Relaxed structures: Pm-3m YZn(110) on Fm-3m TiN(100)

3 cells of YZn(110) on 6 of TiN(100), with [1-11] along [011]; the film is strained by +3.2% and −2.7% in the plane and −0.3% along its normal. The learned potential PET-MAD placed the film on the substrate, for up to three pairs of terminations. DFT then relaxed up to 6 Å on each side of the interface, with the rest of the substrate held and the rest of the film rigid, and the same atoms of each slab alone.

The interface (36 N, 36 Ti, 15 Y and 15 Zn atoms), relaxed in r2SCAN+rVV10:
102
Lattice="5.9858 0 0 0 8.9787 0 0 0 38.4" pbc="T T F"
N 0.001 0 7.695
N 2.994 0 7.695
N 0.001 2.993 7.695
N 2.994 2.993 7.695
N 0.001 5.985 7.695
N 2.994 5.985 7.695
Ti 1.496 1.494 7.877
Ti 4.489 1.494 7.877
Ti 1.496 4.487 7.877
Ti 4.489 4.487 7.877
Ti 1.496 7.48 7.877
Ti 4.489 7.48 7.877
N 1.496 1.495 9.858
N 4.489 1.495 9.858
Ti 2.991 2.991 9.878
Ti 5.984 2.991 9.878
N 1.496 4.488 9.858
N 4.489 4.488 9.858
Ti 2.991 5.984 9.878
Ti 5.984 5.984 9.878
N 1.496 7.481 9.858
N 4.489 7.481 9.858
Ti 2.991 8.977 9.878
Ti 5.984 8.977 9.878
Ti 1.494 1.496 11.958
Ti 4.487 1.496 11.958
N -0.001 2.992 11.988
N 2.992 2.992 11.988
Ti 1.494 4.489 11.958
Ti 4.487 4.489 11.958
N -0.001 5.984 11.988
N 2.992 5.984 11.988
Ti 1.494 7.482 11.958
Ti 4.487 7.482 11.958
N -0.001 8.977 11.988
N 2.992 8.977 11.988
Ti 5.98 0 14.106
N 1.496 1.495 14.072
N 4.488 1.497 14.069
Ti 2.992 2.994 14.1
Ti 5.985 2.987 14.101
N 1.494 4.489 14.063
N 4.487 4.488 14.072
Ti 2.99 5.989 14.101
Ti 5.981 5.984 14.1
N 1.493 7.482 14.072
N 4.486 7.481 14.069
Ti 2.995 8.978 14.107
N 0.003 -0.001 16.195
N 2.984 0 16.194
Ti 1.504 1.5 16.208
Ti 4.49 1.503 16.181
N 0.001 2.992 16.208
N 2.994 2.994 16.195
Ti 1.493 4.488 16.17
Ti 4.487 4.489 16.207
N 2.986 5.985 16.208
N 5.979 5.984 16.195
Ti 1.484 7.477 16.208
Ti 4.482 7.474 16.182
Ti 5.963 0.01 18.207
Ti 0.038 2.98 18.246
Ti 3.006 3.027 18.214
N 1.493 4.489 18.241
Ti 2.948 5.997 18.245
Ti 5.965 5.951 18.215
Ti 3.01 8.967 18.206
N 4.5 1.481 18.325
N 4.471 7.497 18.322
N 1.535 1.507 18.382
N 4.486 4.489 18.396
N 1.452 7.471 18.382
Zn 1.491 4.488 20.448
Zn 4.966 1.355 20.51
Zn 4.01 7.617 20.504
Y 1.941 1.553 20.774
Y 4.484 4.488 20.792
Y 1.047 7.424 20.775
Y 4.48 8.972 23.065
Zn 3.388 2.921 23.224
Y 0.4 3.051 23.198
Y 2.576 5.913 23.201
Zn 5.576 6.049 23.224
Zn 1.487 8.977 23.299
Y 2.488 1.492 25.667
Zn 5.481 1.492 25.667
Zn 1.49 4.485 25.667
Y 4.483 4.485 25.667
Y 0.492 7.478 25.667
Zn 3.485 7.478 25.667
Y 0.495 2.985 28.143
Y 2.49 5.978 28.143
Y 4.485 8.971 28.143
Zn 3.49 2.989 28.224
Zn 5.486 5.981 28.224
Zn 1.495 8.974 28.224
Zn 5.49 1.485 30.56
Zn 1.499 4.478 30.56
Zn 3.494 7.471 30.56
Y 2.495 1.487 30.66
Y 4.49 4.48 30.66
Y 0.5 7.473 30.66

The strained slab of Pm-3m YZn(110) alone (15 Y and 15 Zn atoms), relaxed in r2SCAN+rVV10:
30
Lattice="5.9858 0 0 0 8.9787 0 0 0 23.04" pbc="T T F"
Y 2.48 1.488 6.53
Y 4.478 4.479 6.529
Y 0.494 7.468 6.529
Zn 5.474 1.479 6.624
Zn 1.487 4.473 6.63
Zn 3.489 7.472 6.627
Y 0.481 2.982 9.044
Zn 3.477 2.987 8.966
Y 2.478 5.977 9.045
Zn 5.473 5.982 8.965
Zn 1.482 8.974 8.967
Y 4.472 8.968 9.044
Y 2.475 1.49 11.518
Zn 5.468 1.49 11.518
Zn 1.477 4.483 11.518
Y 4.47 4.483 11.518
Y 0.48 7.476 11.518
Zn 3.473 7.476 11.518
Y 0.482 2.983 13.994
Y 2.477 5.976 13.994
Y 4.473 8.969 13.994
Zn 3.478 2.987 14.075
Zn 5.473 5.98 14.075
Zn 1.482 8.973 14.075
Zn 5.477 1.484 16.411
Zn 1.486 4.476 16.411
Zn 3.482 7.469 16.411
Y 2.482 1.486 16.511
Y 4.478 4.479 16.511
Y 0.487 7.472 16.511
